Relaxed crystal structures

Mg2H3(BH4) (R-3m), relaxed in r2SCAN:
{"group": "R-3m", "cell": {"a": 6.665, "c": 14.049}, "sites": [["Mg", "3a", 0, 0, 0], ["Mg", "9d", 0.5, 0, 0.5], ["B", "6c", 0, 0, 0.2941], ["H", "6c", 0, 0, 0.3788], ["H", "18h", 0.1006, 0.8994, 0.2662], ["H", "18h", 0.1224, 0.8776, 0.0962]]}

Mg2BeH6 (P-1), relaxed in r2SCAN:
{"group": "P-1", "cell": {"a": 6.837, "b": 4.398, "c": 6.113, "alpha": 89.96, "beta": 77.26, "gamma": 107.62}, "sites": [["Mg", "2i", 0.195, 0.1905, 0.0798], ["Mg", "2i", 0.1964, 0.1979, 0.5728], ["Be", "2i", 0.4154, 0.7861, 0.2702], ["H", "2i", 0.0158, 0.2168, 0.367], ["H", "2i", 0.0301, 0.2417, 0.8709], ["H", "2i", 0.352, 0.6218, 0.0878], ["H", "2i", 0.3546, 0.6239, 0.4848], ["H", "2i", 0.3451, 0.0653, 0.2884], ["H", "2i", 0.3554, 0.1035, 0.7868]]}
